Relaxed surfaces of HfNiP (Pnma)

Miller indices refer to the conventional cell with roughly a = 6.3 Å, b = 3.7 Å, c = 7.1 Å. A slab's termination, or an adsorbate's site, needn't be the most stable one. Unless it was free, the lattice is the bulk crystal's, which may come from another functional.

A (210) slab (20 Hf, 20 Ni and 20 P atoms), relaxed in r2SCAN:
60
Lattice="7.099 0 0 0 9.6846 0 0 0 26.0343" pbc="T T F"
P 4.416 1.059 7.512
P 6.232 5.901 7.512
Hf 5.689 3.342 7.837
Hf 4.959 8.184 7.837
Ni 6.648 0.597 8.291
Ni 4 5.439 8.291
Ni 3.086 2.78 8.432
Ni 0.464 7.622 8.432
P 0.858 2.393 8.641
P 2.692 7.235 8.641
Hf 2.218 0.123 8.754
Hf 1.331 4.965 8.754
P 4.32 3.886 9.926
P 6.329 8.728 9.926
Hf 4.836 1.27 10.182
Hf 5.812 6.112 10.182
Ni 6.704 3.322 10.448
Ni 3.945 8.164 10.448
Ni 0.461 0.733 10.795
Ni 3.088 5.576 10.795
Hf 2.227 2.81 11.117
Hf 1.322 7.652 11.117
P 2.731 0.209 11.345
P 0.818 5.052 11.345
P 6.31 1.843 12.296
P 4.339 6.686 12.296
Hf 4.848 4.045 12.517
Hf 5.801 8.887 12.517
Ni 4.009 1.295 12.899
Ni 6.64 6.138 12.899
Ni 0.459 3.547 13.135
Ni 3.09 8.389 13.135
Hf 1.298 0.798 13.518
Hf 2.251 5.64 13.518
P 2.76 2.999 13.738
P 0.789 7.841 13.738
P 6.281 4.633 14.69
P 4.368 9.475 14.69
Hf 5.777 2.032 14.918
Hf 4.872 6.875 14.918
Ni 4.011 4.109 15.239
Ni 6.638 8.951 15.239
Ni 3.154 1.52 15.587
Ni 0.395 6.363 15.587
Hf 1.287 3.573 15.852
Hf 2.263 8.415 15.852
P 0.77 0.957 16.108
P 2.779 5.799 16.108
Hf 5.768 4.719 17.28
Hf 4.881 9.561 17.28
P 4.407 2.45 17.394
P 6.241 7.292 17.394
Ni 6.635 2.063 17.602
Ni 4.013 6.905 17.602
Ni 3.099 4.245 17.744
Ni 0.451 9.088 17.744
Hf 2.14 1.5 18.198
Hf 1.41 6.343 18.198
P 0.867 3.784 18.523
P 2.683 8.626 18.523

A (013) slab (24 Hf, 24 Ni and 24 P atoms), relaxed in r2SCAN:
72
Lattice="6.2809 0 0 0 13.1403 0 0 0 25.753" pbc="T T F"
P 4.851 1.44 7.615
Hf 3.275 5.697 7.609
P 4.57 8.01 7.615
Hf 6.146 12.267 7.609
Ni 5.386 3.642 7.946
Ni 4.035 10.212 7.946
P 1.404 3.933 7.988
P 1.737 10.503 7.988
Ni 0.785 1.675 8.141
Ni 2.355 8.245 8.141
Hf 0.142 6.227 8.284
Hf 2.999 12.797 8.284
Hf 3.252 2.617 9.349
Hf 6.17 9.187 9.349
P 4.571 4.952 9.698
P 4.85 11.522 9.698
Ni 5.315 0.629 9.79
Ni 4.106 7.199 9.79
Ni 2.171 5.129 10.008
Ni 0.969 11.699 10.008
P 1.419 0.803 10.057
P 1.722 7.373 10.057
Hf 0.136 3.141 10.324
Hf 3.005 9.711 10.324
Hf 6.151 6.106 11.478
Hf 3.27 12.676 11.478
P 4.528 1.868 11.675
Ni 4.086 4.095 11.727
P 4.893 8.438 11.675
Ni 5.335 10.665 11.727
Ni 2.201 2.053 11.971
Ni 0.939 8.623 11.971
P 1.74 4.302 12.084
P 1.401 10.872 12.084
Hf 0.133 0.073 12.275
Hf 3.007 6.643 12.275
Hf 6.148 3.029 13.478
Hf 3.273 9.599 13.478
P 4.88 5.37 13.669
P 4.541 11.94 13.669
Ni 4.08 1.049 13.782
Ni 5.341 7.619 13.782
Ni 0.946 5.577 14.026
Ni 2.195 12.147 14.026
P 1.753 1.233 14.078
P 1.388 7.804 14.078
Hf 3.011 3.566 14.275
Hf 0.13 10.136 14.275
Hf 3.276 6.531 15.429
Hf 6.145 13.101 15.429
P 4.862 2.299 15.696
Ni 5.312 4.543 15.745
P 4.559 8.869 15.696
Ni 4.11 11.113 15.745
Ni 0.966 2.473 15.963
Ni 2.175 9.043 15.963
P 1.431 4.72 16.055
P 1.71 11.29 16.055
Hf 3.029 0.484 16.404
Hf 0.111 7.055 16.404
Hf 3.282 3.445 17.469
Hf 6.139 10.015 17.469
Ni 5.496 1.427 17.612
Ni 3.926 7.997 17.612
P 4.544 5.739 17.765
Ni 2.245 6.03 17.807
P 4.877 12.309 17.765
Ni 0.895 12.6 17.807
P 1.429 1.662 18.138
Hf 0.134 3.975 18.144
P 1.711 8.232 18.138
Hf 3.006 10.545 18.144

A (112) slab (20 Hf, 20 Ni and 20 P atoms), relaxed in r2SCAN:
60
Lattice="7.2825 0 0 -3.5515 9.5299 0 0 0 25.7523" pbc="T T F"
P -1.583 4.73 7.545
P 2.825 7.233 7.546
Ni -3.046 8.963 7.777
Hf 0.415 6.285 7.903
Hf 2.378 1.572 8.014
Ni 5.117 2.553 8.196
Ni 0.6 3.66 8.275
Hf 3.166 4.624 8.32
P -0.159 1.515 8.519
P -0.913 8.531 8.47
Hf 1.571 9.328 8.508
Ni -2.284 6.693 8.751
Ni 2.526 6.902 9.831
P 3.819 2.63 9.941
P 1.137 5.132 10.089
Hf -1.406 4.366 10.174
Hf -2.974 9.025 10.286
Ni 3.252 0.47 10.432
Ni 5.895 1.603 10.561
Hf 1.264 2.543 10.718
Hf -0.254 7.269 10.824
P 4.5 6.471 10.979
Ni 3.169 4.603 11.11
P 1.768 8.967 11.08
P 1.972 0.524 12.311
Ni 0.561 4.894 12.257
P -0.749 3.051 12.408
Hf 4.007 2.242 12.552
Hf 2.439 6.925 12.645
Ni -2.166 7.898 12.79
Ni 0.48 9.041 12.962
Hf 6.709 0.484 13.107
Hf 5.141 5.167 13.2
P 2.615 4.358 13.344
P -0.106 6.885 13.441
Ni 1.305 2.515 13.495
Ni 5.979 2.806 14.642
P 3.828 7.971 14.672
P 4.648 0.938 14.774
Hf 2.119 0.14 14.928
Hf 0.602 4.866 15.034
Ni 3.253 5.806 15.191
Ni -1.387 6.939 15.32
Hf 1.288 7.914 15.466
Hf 3.272 3.043 15.578
P 0.729 2.277 15.663
P 5.329 4.779 15.811
Ni 6.622 0.507 15.921
Ni 4.149 0.716 17.001
P 2.024 5.895 17.234
Hf 4.025 7.611 17.244
P -0.773 8.408 17.283
Hf 5.982 2.785 17.432
Ni 1.265 3.749 17.477
Ni 4.031 4.856 17.557
Hf -0.512 5.837 17.739
Hf 1.451 1.124 17.849
Ni 1.36 7.976 17.976
P 6.323 0.176 18.207
P 3.448 2.679 18.207

A (001) slab (8 Hf, 8 Ni and 8 P atoms), relaxed in r2SCAN:
24
Lattice="3.6859 0 0 0 6.2809 0 0 0 28.2339" pbc="T T F"
Ni 0.921 5.402 7.711
P 0.921 1.502 7.858
Hf 2.764 3.363 8.21
Hf 2.764 0.192 9.187
P 0.921 4.583 9.79
Ni 0.921 2.267 10.109
Ni 2.764 4.041 10.922
P 2.764 1.718 11.383
Hf 0.921 6.145 11.884
Hf 0.921 3.031 12.814
P 2.764 4.892 13.328
Ni 2.764 0.998 13.624
Ni 0.921 5.283 14.61
P 0.921 1.388 14.906
Hf 2.764 3.25 15.42
Hf 2.764 0.136 16.35
P 0.921 4.563 16.85
Ni 0.921 2.24 17.312
Ni 2.764 4.014 18.125
P 2.764 1.698 18.444
Hf 0.921 6.089 19.047
Hf 0.921 2.918 20.024
P 2.764 4.779 20.376
Ni 2.764 0.879 20.523
